Relaxed structures from a DFT study of an adlayer of atomic H on Si-terminated MnP-type RhSi(011) (axes b < a < c)

They can include metastable forms and reference structures, such as a clean host or a free molecule. Learned potentials proposed many of the starting structures, and made any amorphous part.

A slab (H8Rh48Si48), relaxed in rev-vdW-DF2 with the first 48 atoms held:
104
Lattice="13.2151 0 0 -5.5688 11.9845 0 0 0 22.5" pbc="T T F"
Si 12.645 1.027 6
Si 5.431 1.414 6
Si 7.949 4.023 6
Si 0.735 4.41 6
Si 3.253 7.019 6
Si 9.255 7.406 6
Si -1.443 10.016 6
Si 4.559 10.403 6
Rh 10.353 0.718 6.726
Rh 1.421 2.201 6.726
Rh 5.657 3.714 6.726
Rh 9.94 5.197 6.726
Rh 0.961 6.71 6.726
Rh 5.244 8.194 6.726
Rh -3.735 9.707 6.726
Rh 0.548 11.19 6.726
Rh 3.475 0.243 6.992
Rh 7.711 1.756 6.992
Rh -1.221 3.239 6.992
Rh 3.015 4.752 6.992
Rh 7.298 6.235 6.992
Rh -1.681 7.748 6.992
Rh 2.602 9.231 6.992
Rh 6.838 10.744 6.992
Si 3.701 2.543 7.718
Si 9.702 2.93 7.718
Si -0.995 5.539 7.718
Si 5.006 5.926 7.718
Si 7.524 8.535 7.718
Si 0.31 8.922 7.718
Si 2.828 11.531 7.718
Si -4.386 11.918 7.718
Si 0.161 2.173 8.795
Si 6.162 2.559 8.795
Si 8.68 5.169 8.795
Si 1.466 5.556 8.795
Si 3.984 8.165 8.795
Si -3.23 8.552 8.795
Si -0.712 11.161 8.795
Si 5.289 11.548 8.795
Rh 6.848 0.35 9.521
Rh 11.084 1.863 9.521
Rh 2.152 3.346 9.521
Rh 6.388 4.859 9.521
Rh -2.544 6.343 9.521
Rh 1.692 7.856 9.521
Rh 5.975 9.339 9.521
Rh -3.004 10.852 9.521
Rh 4.229 1.388 9.734
Rh 8.437 2.926 9.713
Rh -0.458 4.387 9.71
Rh 3.74 5.926 9.713
Rh 8.057 7.386 9.725
Rh -0.96 8.918 9.702
Rh 3.344 10.378 9.738
Rh 7.555 11.914 9.709
Si 1.927 1.089 10.446
Si 4.416 3.709 10.445
Si 9.111 0.721 10.48
Si 10.469 4.074 10.483
Si -0.278 6.709 10.465
Si 5.753 7.068 10.48
Si 8.248 9.71 10.465
Si 1.041 10.081 10.466
Si 4.746 9.429 11.642
Si 5.695 0.404 11.709
Si 11.633 0.814 11.731
Si 0.959 3.394 11.723
Si 7.001 3.767 11.668
Si 9.491 6.388 11.743
Si 2.253 6.783 11.7
Si -2.437 9.766 11.686
Rh 3.366 0.108 12.228
Rh 7.728 1.573 12.212
Rh -1.371 3.155 12.191
Rh 3.01 4.573 12.181
Rh 7.128 6.135 12.234
Rh -1.675 7.559 12.176
Rh 6.829 10.552 12.2
Rh 2.459 9.099 12.252
Rh 0.697 1.095 12.392
Rh 4.995 2.599 12.412
Rh 9.225 4.109 12.433
Rh 0.301 5.586 12.404
Rh 8.832 8.592 12.423
Rh -0.173 10.103 12.425
Rh 4.116 11.584 12.422
Rh 4.535 7.157 12.502
Si 5.201 4.908 13.019
Si 6.55 8.335 13.035
Si 2.692 2.288 13.244
Si 9.924 1.924 13.296
Si -1.971 5.298 13.286
Si 0.489 7.894 13.289
Si -4.162 10.919 13.268
Si 1.832 11.304 13.276
H 2.769 8.886 13.798
H -1.895 11.888 13.775
H 2.518 2.383 14.733
H 10.143 1.796 14.781
H -2.136 5.438 14.777
H 0.657 7.78 14.779
H -4.005 10.812 14.758
H 1.659 11.379 14.769

A slab (H12Rh48Si48), relaxed in rev-vdW-DF2 with the first 48 atoms held:
108
Lattice="13.2151 0 0 -5.5688 11.9845 0 0 0 22.5" pbc="T T F"
Si 12.645 1.027 6
Si 5.431 1.414 6
Si 7.949 4.023 6
Si 0.735 4.41 6
Si 3.253 7.019 6
Si 9.255 7.406 6
Si -1.443 10.016 6
Si 4.559 10.403 6
Rh 10.353 0.718 6.726
Rh 1.421 2.201 6.726
Rh 5.657 3.714 6.726
Rh 9.94 5.197 6.726
Rh 0.961 6.71 6.726
Rh 5.244 8.194 6.726
Rh -3.735 9.707 6.726
Rh 0.548 11.19 6.726
Rh 3.475 0.243 6.992
Rh 7.711 1.756 6.992
Rh -1.221 3.239 6.992
Rh 3.015 4.752 6.992
Rh 7.298 6.235 6.992
Rh -1.681 7.748 6.992
Rh 2.602 9.231 6.992
Rh 6.838 10.744 6.992
Si 3.701 2.543 7.718
Si 9.702 2.93 7.718
Si -0.995 5.539 7.718
Si 5.006 5.926 7.718
Si 7.524 8.535 7.718
Si 0.31 8.922 7.718
Si 2.828 11.531 7.718
Si -4.386 11.918 7.718
Si 0.161 2.173 8.795
Si 6.162 2.559 8.795
Si 8.68 5.169 8.795
Si 1.466 5.556 8.795
Si 3.984 8.165 8.795
Si -3.23 8.552 8.795
Si -0.712 11.161 8.795
Si 5.289 11.548 8.795
Rh 6.848 0.35 9.521
Rh 11.084 1.863 9.521
Rh 2.152 3.346 9.521
Rh 6.388 4.859 9.521
Rh -2.544 6.343 9.521
Rh 1.692 7.856 9.521
Rh 5.975 9.339 9.521
Rh -3.004 10.852 9.521
Rh 4.236 1.389 9.706
Rh 8.43 2.922 9.703
Rh -0.472 4.383 9.732
Rh 3.733 5.921 9.707
Rh 8.046 7.374 9.722
Rh -0.967 8.918 9.698
Rh 3.351 10.376 9.731
Rh 7.563 11.906 9.734
Si 5.75 7.073 10.449
Si 8.262 9.694 10.445
Si 9.111 0.713 10.459
Si 1.948 1.072 10.473
Si 4.416 3.71 10.467
Si 10.443 4.084 10.461
Si -0.287 6.712 10.46
Si 1.05 10.078 10.451
Si 5.657 0.395 11.729
Si 11.63 0.795 11.676
Si 0.985 3.392 11.71
Si 6.947 3.76 11.699
Si 9.506 6.387 11.705
Si 2.249 6.765 11.699
Si 4.781 9.37 11.671
Si -2.446 9.8 11.725
Rh 3.314 0.16 12.188
Rh 7.715 1.553 12.175
Rh -1.346 3.099 12.242
Rh 3.017 4.564 12.184
Rh 7.178 6.08 12.218
Rh -1.686 7.574 12.18
Rh 2.477 9.083 12.227
Rh 6.773 10.563 12.235
Rh 0.687 1.113 12.415
Rh 4.994 2.584 12.406
Rh 9.22 4.103 12.417
Rh 0.293 5.582 12.393
Rh 4.531 7.096 12.406
Rh 8.803 8.576 12.383
Rh -0.174 10.089 12.402
Rh 4.122 11.572 12.403
Si 6.538 8.271 13.246
Si -4.175 10.9 13.249
Si 9.887 1.908 13.278
Si 2.716 2.296 13.277
Si 5.201 4.894 13.274
Si -1.981 5.306 13.254
Si 0.498 7.894 13.275
Si 1.83 11.286 13.253
H -1.033 2.889 13.789
H 7.489 5.879 13.766
H 2.783 8.894 13.777
H 6.439 10.77 13.779
H -2.154 5.392 14.746
H 6.402 8.337 14.739
H -4.03 10.762 14.74
H 1.676 11.354 14.747
H 10.062 1.788 14.768
H 2.519 2.439 14.764
H 5.372 4.8 14.766
H 0.676 7.792 14.764

A slab (H12Rh48Si48), relaxed in rev-vdW-DF2 with the first 48 atoms held:
108
Lattice="13.2151 0 0 -5.5688 11.9845 0 0 0 22.5" pbc="T T F"
Si 12.645 1.027 6
Si 5.431 1.414 6
Si 7.949 4.023 6
Si 0.735 4.41 6
Si 3.253 7.019 6
Si 9.255 7.406 6
Si -1.443 10.016 6
Si 4.559 10.403 6
Rh 10.353 0.718 6.726
Rh 1.421 2.201 6.726
Rh 5.657 3.714 6.726
Rh 9.94 5.197 6.726
Rh 0.961 6.71 6.726
Rh 5.244 8.194 6.726
Rh -3.735 9.707 6.726
Rh 0.548 11.19 6.726
Rh 3.475 0.243 6.992
Rh 7.711 1.756 6.992
Rh -1.221 3.239 6.992
Rh 3.015 4.752 6.992
Rh 7.298 6.235 6.992
Rh -1.681 7.748 6.992
Rh 2.602 9.231 6.992
Rh 6.838 10.744 6.992
Si 3.701 2.543 7.718
Si 9.702 2.93 7.718
Si -0.995 5.539 7.718
Si 5.006 5.926 7.718
Si 7.524 8.535 7.718
Si 0.31 8.922 7.718
Si 2.828 11.531 7.718
Si -4.386 11.918 7.718
Si 0.161 2.173 8.795
Si 6.162 2.559 8.795
Si 8.68 5.169 8.795
Si 1.466 5.556 8.795
Si 3.984 8.165 8.795
Si -3.23 8.552 8.795
Si -0.712 11.161 8.795
Si 5.289 11.548 8.795
Rh 6.848 0.35 9.521
Rh 11.084 1.863 9.521
Rh 2.152 3.346 9.521
Rh 6.388 4.859 9.521
Rh -2.544 6.343 9.521
Rh 1.692 7.856 9.521
Rh 5.975 9.339 9.521
Rh -3.004 10.852 9.521
Rh 4.225 1.385 9.713
Rh 8.437 2.918 9.745
Rh -0.482 4.378 9.731
Rh 3.739 5.905 9.742
Rh 8.041 7.381 9.747
Rh -0.959 8.894 9.734
Rh 3.34 10.37 9.733
Rh 7.564 11.912 9.732
Si 4.428 3.693 10.45
Si 10.438 4.088 10.446
Si 5.747 7.062 10.445
Si 9.126 0.706 10.452
Si 1.937 1.083 10.467
Si -0.259 6.689 10.451
Si 8.245 9.699 10.471
Si 1.05 10.071 10.453
Si 6.901 3.771 11.646
Si 9.478 6.397 11.65
Si 4.746 9.418 11.645
Si -2.403 9.765 11.64
Si 5.612 0.376 11.689
Si 11.615 0.761 11.693
Si 0.932 3.378 11.656
Si 2.241 6.776 11.667
Rh 3.283 0.134 12.202
Rh 7.612 1.57 12.233
Rh -1.386 3.093 12.224
Rh 2.93 4.568 12.239
Rh 2.476 9.072 12.246
Rh 6.814 10.53 12.246
Rh 7.185 6.07 12.269
Rh -1.748 7.55 12.255
Rh 0.668 1.131 12.429
Rh 4.951 2.579 12.405
Rh 9.177 4.114 12.433
Rh 0.279 5.577 12.401
Rh 4.536 7.093 12.43
Rh -0.17 10.077 12.411
Rh 4.076 11.579 12.408
Rh 8.836 8.605 12.472
Si 6.53 8.264 13.002
Si -4.165 10.929 13.04
Si 9.869 1.909 13.255
Si 2.693 2.299 13.274
Si 5.179 4.878 13.263
Si -1.997 5.268 13.266
Si 0.511 7.882 13.265
Si 1.803 11.273 13.259
H 8.049 5.235 13.496
H 7.282 1.784 13.776
H -1.051 2.857 13.766
H 2.589 4.772 13.782
H -2.088 7.749 13.798
H 2.8 8.861 13.79
H 10.017 1.781 14.744
H 5.344 4.735 14.75
H 2.506 2.396 14.762
H -2.132 5.339 14.759
H 0.653 7.758 14.755
H 1.647 11.346 14.751

A slab (H12Rh48Si48), relaxed in rev-vdW-DF2 with the first 48 atoms held:
108
Lattice="13.2151 0 0 -5.5688 11.9845 0 0 0 22.5" pbc="T T F"
Si 12.645 1.027 6
Si 5.431 1.414 6
Si 7.949 4.023 6
Si 0.735 4.41 6
Si 3.253 7.019 6
Si 9.255 7.406 6
Si -1.443 10.016 6
Si 4.559 10.403 6
Rh 10.353 0.718 6.726
Rh 1.421 2.201 6.726
Rh 5.657 3.714 6.726
Rh 9.94 5.197 6.726
Rh 0.961 6.71 6.726
Rh 5.244 8.194 6.726
Rh -3.735 9.707 6.726
Rh 0.548 11.19 6.726
Rh 3.475 0.243 6.992
Rh 7.711 1.756 6.992
Rh -1.221 3.239 6.992
Rh 3.015 4.752 6.992
Rh 7.298 6.235 6.992
Rh -1.681 7.748 6.992
Rh 2.602 9.231 6.992
Rh 6.838 10.744 6.992
Si 3.701 2.543 7.718
Si 9.702 2.93 7.718
Si -0.995 5.539 7.718
Si 5.006 5.926 7.718
Si 7.524 8.535 7.718
Si 0.31 8.922 7.718
Si 2.828 11.531 7.718
Si -4.386 11.918 7.718
Si 0.161 2.173 8.795
Si 6.162 2.559 8.795
Si 8.68 5.169 8.795
Si 1.466 5.556 8.795
Si 3.984 8.165 8.795
Si -3.23 8.552 8.795
Si -0.712 11.161 8.795
Si 5.289 11.548 8.795
Rh 6.848 0.35 9.521
Rh 11.084 1.863 9.521
Rh 2.152 3.346 9.521
Rh 6.388 4.859 9.521
Rh -2.544 6.343 9.521
Rh 1.692 7.856 9.521
Rh 5.975 9.339 9.521
Rh -3.004 10.852 9.521
Rh 4.225 1.387 9.729
Rh 8.431 2.924 9.704
Rh -0.471 4.383 9.729
Rh 3.735 5.92 9.704
Rh 8.048 7.379 9.729
Rh -0.961 8.916 9.704
Rh 3.352 10.375 9.729
Rh 7.558 11.912 9.704
Si 9.112 0.716 10.46
Si 1.927 1.085 10.459
Si 4.416 3.712 10.46
Si 10.446 4.081 10.459
Si -0.28 6.708 10.46
Si 5.75 7.078 10.459
Si 8.239 9.704 10.46
Si 1.054 10.074 10.459
Si 5.684 0.387 11.706
Si 11.648 0.772 11.697
Si 0.987 3.383 11.706
Si 6.952 3.769 11.697
Si 9.507 6.38 11.706
Si 2.256 6.765 11.697
Si 4.811 9.376 11.706
Si -2.44 9.761 11.697
Rh 3.355 0.094 12.234
Rh 7.72 1.563 12.183
Rh -1.341 3.09 12.234
Rh 3.024 4.559 12.183
Rh 7.178 6.086 12.234
Rh -1.672 7.555 12.183
Rh 2.482 9.082 12.234
Rh 6.847 10.552 12.183
Rh 0.708 1.099 12.415
Rh 5 2.576 12.392
Rh 9.227 4.095 12.415
Rh 0.305 5.572 12.392
Rh 4.531 7.091 12.415
Rh 8.824 8.569 12.392
Rh -0.165 10.088 12.415
Rh 4.128 11.565 12.392
Si 9.899 1.895 13.274
Si 2.721 2.301 13.251
Si 5.203 4.891 13.274
Si -1.975 5.298 13.251
Si 0.507 7.887 13.274
Si 6.545 8.294 13.251
Si -4.189 10.883 13.274
Si 1.849 11.29 13.251
H -1.038 2.893 13.784
H 7.481 5.889 13.784
H 2.785 8.885 13.784
H -1.911 11.881 13.784
H 2.553 2.382 14.743
H -2.143 5.378 14.743
H 6.377 8.374 14.743
H 1.681 11.37 14.743
H 10.073 1.778 14.764
H 5.377 4.774 14.764
H 0.681 7.77 14.764
H -4.015 10.766 14.764

A slab (H12Rh48Si48), relaxed in rev-vdW-DF2 with the first 48 atoms held:
108
Lattice="13.2151 0 0 -5.5688 11.9845 0 0 0 22.5" pbc="T T F"
Si 12.645 1.027 6
Si 5.431 1.414 6
Si 7.949 4.023 6
Si 0.735 4.41 6
Si 3.253 7.019 6
Si 9.255 7.406 6
Si -1.443 10.016 6
Si 4.559 10.403 6
Rh 10.353 0.718 6.726
Rh 1.421 2.201 6.726
Rh 5.657 3.714 6.726
Rh 9.94 5.197 6.726
Rh 0.961 6.71 6.726
Rh 5.244 8.194 6.726
Rh -3.735 9.707 6.726
Rh 0.548 11.19 6.726
Rh 3.475 0.243 6.992
Rh 7.711 1.756 6.992
Rh -1.221 3.239 6.992
Rh 3.015 4.752 6.992
Rh 7.298 6.235 6.992
Rh -1.681 7.748 6.992
Rh 2.602 9.231 6.992
Rh 6.838 10.744 6.992
Si 3.701 2.543 7.718
Si 9.702 2.93 7.718
Si -0.995 5.539 7.718
Si 5.006 5.926 7.718
Si 7.524 8.535 7.718
Si 0.31 8.922 7.718
Si 2.828 11.531 7.718
Si -4.386 11.918 7.718
Si 0.161 2.173 8.795
Si 6.162 2.559 8.795
Si 8.68 5.169 8.795
Si 1.466 5.556 8.795
Si 3.984 8.165 8.795
Si -3.23 8.552 8.795
Si -0.712 11.161 8.795
Si 5.289 11.548 8.795
Rh 6.848 0.35 9.521
Rh 11.084 1.863 9.521
Rh 2.152 3.346 9.521
Rh 6.388 4.859 9.521
Rh -2.544 6.343 9.521
Rh 1.692 7.856 9.521
Rh 5.975 9.339 9.521
Rh -3.004 10.852 9.521
Rh 4.219 1.387 9.745
Rh 8.434 2.901 9.733
Rh -0.477 4.377 9.728
Rh 3.742 5.922 9.723
Rh 8.049 7.383 9.725
Rh -0.961 8.899 9.729
Rh 3.336 10.37 9.733
Rh 7.56 11.894 9.736
Si -0.263 6.692 10.45
Si 1.04 10.071 10.449
Si 9.129 0.698 10.452
Si 1.922 1.088 10.451
Si 4.41 3.705 10.455
Si 10.448 4.078 10.452
Si 5.753 7.059 10.457
Si 8.267 9.691 10.453
Si 6.979 3.756 11.641
Si 4.71 9.404 11.612
Si 5.643 0.381 11.667
Si 11.622 0.786 11.66
Si 0.974 3.391 11.697
Si 9.446 6.364 11.69
Si 2.236 6.762 11.688
Si -2.467 9.775 11.656
Rh 3.342 0.098 12.247
Rh 7.637 1.555 12.246
Rh -1.338 3.079 12.238
Rh 3.002 4.566 12.198
Rh 7.12 6.099 12.22
Rh -1.772 7.561 12.227
Rh 2.444 9.079 12.243
Rh 6.745 10.559 12.26
Rh 0.684 1.091 12.398
Rh 4.985 2.584 12.426
Rh 9.22 4.079 12.405
Rh 0.266 5.575 12.397
Rh 8.799 8.589 12.434
Rh -0.196 10.09 12.401
Rh 4.097 11.578 12.414
Rh 4.523 7.134 12.476
Si 5.191 4.892 13.028
Si 6.534 8.275 12.985
Si 2.686 2.288 13.249
Si -2.005 5.27 13.249
Si 9.904 1.9 13.261
Si 0.48 7.881 13.25
Si -4.182 10.913 13.26
Si 1.811 11.263 13.261
H 7.298 1.762 13.789
H -1.014 2.865 13.782
H -2.097 7.766 13.773
H 2.766 8.861 13.789
H 6.326 10.816 13.786
H -1.898 11.869 13.791
H 2.477 2.383 14.735
H -2.164 5.347 14.741
H 0.605 7.767 14.742
H 10.043 1.778 14.752
H -4.06 10.792 14.751
H 1.639 11.337 14.751

A slab (H16Rh48Si48), relaxed in rev-vdW-DF2 with the first 48 atoms held:
112
Lattice="13.2151 0 0 -5.5688 11.9845 0 0 0 22.5" pbc="T T F"
Si 12.645 1.027 6
Si 5.431 1.414 6
Si 7.949 4.023 6
Si 0.735 4.41 6
Si 3.253 7.019 6
Si 9.255 7.406 6
Si -1.443 10.016 6
Si 4.559 10.403 6
Rh 10.353 0.718 6.726
Rh 1.421 2.201 6.726
Rh 5.657 3.714 6.726
Rh 9.94 5.197 6.726
Rh 0.961 6.71 6.726
Rh 5.244 8.194 6.726
Rh -3.735 9.707 6.726
Rh 0.548 11.19 6.726
Rh 3.475 0.243 6.992
Rh 7.711 1.756 6.992
Rh -1.221 3.239 6.992
Rh 3.015 4.752 6.992
Rh 7.298 6.235 6.992
Rh -1.681 7.748 6.992
Rh 2.602 9.231 6.992
Rh 6.838 10.744 6.992
Si 3.701 2.543 7.718
Si 9.702 2.93 7.718
Si -0.995 5.539 7.718
Si 5.006 5.926 7.718
Si 7.524 8.535 7.718
Si 0.31 8.922 7.718
Si 2.828 11.531 7.718
Si -4.386 11.918 7.718
Si 0.161 2.173 8.795
Si 6.162 2.559 8.795
Si 8.68 5.169 8.795
Si 1.466 5.556 8.795
Si 3.984 8.165 8.795
Si -3.23 8.552 8.795
Si -0.712 11.161 8.795
Si 5.289 11.548 8.795
Rh 6.848 0.35 9.521
Rh 11.084 1.863 9.521
Rh 2.152 3.346 9.521
Rh 6.388 4.859 9.521
Rh -2.544 6.343 9.521
Rh 1.692 7.856 9.521
Rh 5.975 9.339 9.521
Rh -3.004 10.852 9.521
Rh 4.215 1.38 9.732
Rh 8.431 2.906 9.731
Rh -0.481 4.376 9.732
Rh 3.735 5.902 9.732
Rh 8.038 7.372 9.732
Rh -0.961 8.898 9.732
Rh 3.342 10.368 9.732
Rh 7.558 11.894 9.732
Si 9.126 0.699 10.444
Si 1.921 1.08 10.444
Si 4.43 3.695 10.444
Si 10.44 4.076 10.444
Si -0.266 6.691 10.444
Si 5.744 7.073 10.444
Si 8.253 9.687 10.444
Si 1.048 10.069 10.444
Si 5.635 0.375 11.663
Si 11.617 0.774 11.663
Si 0.939 3.371 11.663
Si 6.921 3.77 11.663
Si 9.458 6.367 11.663
Si 2.225 6.766 11.663
Si 4.762 9.364 11.663
Si -2.471 9.762 11.663
Rh 3.336 0.08 12.231
Rh 7.622 1.561 12.231
Rh -1.36 3.076 12.231
Rh 2.927 4.557 12.231
Rh 7.159 6.072 12.231
Rh -1.77 7.554 12.231
Rh 2.464 9.069 12.231
Rh 6.75 10.55 12.231
Rh 0.683 1.093 12.394
Rh 4.963 2.577 12.394
Rh 9.202 4.089 12.394
Rh 0.267 5.574 12.394
Rh 4.506 7.085 12.394
Rh 8.786 8.57 12.394
Rh -0.19 10.081 12.394
Rh 4.09 11.566 12.394
Si 9.88 1.897 13.243
Si 2.689 2.269 13.243
Si 5.185 4.892 13.243
Si -2.008 5.266 13.243
Si 0.489 7.889 13.243
Si 6.512 8.262 13.243
Si -4.207 10.885 13.243
Si 1.816 11.258 13.243
H 7.296 1.77 13.776
H -1.034 2.869 13.776
H 2.602 4.765 13.776
H 7.485 5.864 13.776
H -2.095 7.762 13.776
H 2.789 8.861 13.776
H 6.425 10.757 13.776
H -1.906 11.856 13.776
H 10.014 1.776 14.733
H 2.524 2.34 14.733
H 5.319 4.771 14.733
H -2.174 5.337 14.733
H 0.622 7.768 14.733
H 6.347 8.332 14.733
H -4.073 10.763 14.733
H 1.65 11.329 14.733

A slab (H16Rh48Si48), relaxed in rev-vdW-DF2 with the first 48 atoms held:
112
Lattice="13.2151 0 0 -5.5688 11.9845 0 0 0 22.5" pbc="T T F"
Si 12.645 1.027 6
Si 5.431 1.414 6
Si 7.949 4.023 6
Si 0.735 4.41 6
Si 3.253 7.019 6
Si 9.255 7.406 6
Si -1.443 10.016 6
Si 4.559 10.403 6
Rh 10.353 0.718 6.726
Rh 1.421 2.201 6.726
Rh 5.657 3.714 6.726
Rh 9.94 5.197 6.726
Rh 0.961 6.71 6.726
Rh 5.244 8.194 6.726
Rh -3.735 9.707 6.726
Rh 0.548 11.19 6.726
Rh 3.475 0.243 6.992
Rh 7.711 1.756 6.992
Rh -1.221 3.239 6.992
Rh 3.015 4.752 6.992
Rh 7.298 6.235 6.992
Rh -1.681 7.748 6.992
Rh 2.602 9.231 6.992
Rh 6.838 10.744 6.992
Si 3.701 2.543 7.718
Si 9.702 2.93 7.718
Si -0.995 5.539 7.718
Si 5.006 5.926 7.718
Si 7.524 8.535 7.718
Si 0.31 8.922 7.718
Si 2.828 11.531 7.718
Si -4.386 11.918 7.718
Si 0.161 2.173 8.795
Si 6.162 2.559 8.795
Si 8.68 5.169 8.795
Si 1.466 5.556 8.795
Si 3.984 8.165 8.795
Si -3.23 8.552 8.795
Si -0.712 11.161 8.795
Si 5.289 11.548 8.795
Rh 6.848 0.35 9.521
Rh 11.084 1.863 9.521
Rh 2.152 3.346 9.521
Rh 6.388 4.859 9.521
Rh -2.544 6.343 9.521
Rh 1.692 7.856 9.521
Rh 5.975 9.339 9.521
Rh -3.004 10.852 9.521
Rh 4.215 1.38 9.731
Rh 8.431 2.906 9.731
Rh -0.481 4.376 9.731
Rh 3.735 5.902 9.731
Rh 8.038 7.372 9.731
Rh -0.961 8.898 9.732
Rh 3.342 10.368 9.731
Rh 7.558 11.894 9.732
Si 9.126 0.699 10.444
Si 1.921 1.08 10.445
Si 4.43 3.695 10.444
Si 10.44 4.076 10.444
Si -0.267 6.691 10.443
Si 5.744 7.072 10.444
Si 8.253 9.688 10.444
Si 1.048 10.069 10.445
Si 5.635 0.375 11.663
Si 11.617 0.774 11.663
Si 0.939 3.371 11.663
Si 6.921 3.77 11.663
Si 9.458 6.366 11.663
Si 2.224 6.766 11.664
Si 4.762 9.363 11.664
Si -2.471 9.763 11.663
Rh 3.336 0.081 12.231
Rh 7.622 1.561 12.231
Rh -1.36 3.077 12.231
Rh 2.926 4.558 12.232
Rh 7.159 6.073 12.231
Rh -1.77 7.554 12.232
Rh 2.463 9.069 12.232
Rh 6.75 10.549 12.231
Rh 0.682 1.092 12.394
Rh 4.963 2.578 12.394
Rh 9.201 4.089 12.394
Rh 0.266 5.573 12.393
Rh 4.505 7.085 12.394
Rh 8.787 8.569 12.393
Rh -0.191 10.081 12.394
Rh 4.09 11.565 12.394
Si 9.881 1.896 13.243
Si 2.688 2.269 13.243
Si 5.185 4.892 13.243
Si -2.009 5.266 13.243
Si 0.487 7.888 13.243
Si 6.512 8.262 13.243
Si -4.207 10.884 13.242
Si 1.815 11.258 13.243
H 7.297 1.767 13.777
H -1.036 2.87 13.777
H 2.602 4.762 13.777
H 7.484 5.865 13.777
H -2.099 7.763 13.776
H 2.785 8.861 13.778
H 6.427 10.753 13.778
H -1.911 11.856 13.777
H 10.014 1.776 14.734
H 2.523 2.34 14.734
H 5.319 4.772 14.734
H -2.171 5.336 14.734
H 0.621 7.769 14.734
H 6.347 8.332 14.733
H -4.074 10.762 14.733
H 1.65 11.329 14.734

A slab (H16Rh48Si48), relaxed in rev-vdW-DF2 with the first 48 atoms held:
112
Lattice="13.2151 0 0 -5.5688 11.9845 0 0 0 22.5" pbc="T T F"
Si 12.645 1.027 6
Si 5.431 1.414 6
Si 7.949 4.023 6
Si 0.735 4.41 6
Si 3.253 7.019 6
Si 9.255 7.406 6
Si -1.443 10.016 6
Si 4.559 10.403 6
Rh 10.353 0.718 6.726
Rh 1.421 2.201 6.726
Rh 5.657 3.714 6.726
Rh 9.94 5.197 6.726
Rh 0.961 6.71 6.726
Rh 5.244 8.194 6.726
Rh -3.735 9.707 6.726
Rh 0.548 11.19 6.726
Rh 3.475 0.243 6.992
Rh 7.711 1.756 6.992
Rh -1.221 3.239 6.992
Rh 3.015 4.752 6.992
Rh 7.298 6.235 6.992
Rh -1.681 7.748 6.992
Rh 2.602 9.231 6.992
Rh 6.838 10.744 6.992
Si 3.701 2.543 7.718
Si 9.702 2.93 7.718
Si -0.995 5.539 7.718
Si 5.006 5.926 7.718
Si 7.524 8.535 7.718
Si 0.31 8.922 7.718
Si 2.828 11.531 7.718
Si -4.386 11.918 7.718
Si 0.161 2.173 8.795
Si 6.162 2.559 8.795
Si 8.68 5.169 8.795
Si 1.466 5.556 8.795
Si 3.984 8.165 8.795
Si -3.23 8.552 8.795
Si -0.712 11.161 8.795
Si 5.289 11.548 8.795
Rh 6.848 0.35 9.521
Rh 11.084 1.863 9.521
Rh 2.152 3.346 9.521
Rh 6.388 4.859 9.521
Rh -2.544 6.343 9.521
Rh 1.692 7.856 9.521
Rh 5.975 9.339 9.521
Rh -3.004 10.852 9.521
Rh 4.215 1.38 9.731
Rh 8.431 2.906 9.731
Rh -0.481 4.376 9.731
Rh 3.735 5.902 9.731
Rh 8.038 7.372 9.731
Rh -0.961 8.898 9.731
Rh 3.342 10.368 9.732
Rh 7.558 11.894 9.731
Si 9.126 0.699 10.444
Si 1.921 1.08 10.444
Si 4.43 3.695 10.444
Si 10.44 4.076 10.444
Si -0.266 6.691 10.444
Si 5.744 7.072 10.444
Si 8.253 9.687 10.444
Si 1.048 10.069 10.445
Si 5.635 0.374 11.663
Si 11.617 0.774 11.663
Si 0.939 3.37 11.663
Si 6.921 3.77 11.663
Si 9.458 6.367 11.663
Si 2.225 6.766 11.663
Si 4.762 9.363 11.663
Si -2.471 9.762 11.663
Rh 3.336 0.08 12.232
Rh 7.622 1.561 12.231
Rh -1.36 3.076 12.232
Rh 2.927 4.557 12.231
Rh 7.159 6.072 12.231
Rh -1.77 7.553 12.231
Rh 2.463 9.069 12.231
Rh 6.749 10.549 12.231
Rh 0.682 1.092 12.394
Rh 4.963 2.577 12.394
Rh 9.201 4.088 12.394
Rh 0.267 5.573 12.393
Rh 4.505 7.085 12.394
Rh 8.786 8.569 12.394
Rh -0.191 10.081 12.394
Rh 4.09 11.565 12.394
Si 9.88 1.896 13.243
Si 2.688 2.269 13.243
Si 5.184 4.892 13.243
Si -2.008 5.265 13.243
Si 0.488 7.888 13.243
Si 6.512 8.261 13.243
Si -4.208 10.884 13.243
Si 1.815 11.257 13.243
H 7.298 1.769 13.777
H -1.038 2.869 13.778
H 2.602 4.762 13.777
H 7.484 5.864 13.776
H -2.096 7.762 13.776
H 2.786 8.861 13.777
H 6.425 10.755 13.777
H -1.907 11.857 13.777
H 10.014 1.776 14.734
H 2.524 2.34 14.734
H 5.318 4.772 14.734
H -2.173 5.337 14.733
H 0.621 7.768 14.734
H 6.347 8.332 14.734
H -4.074 10.765 14.734
H 1.65 11.328 14.734
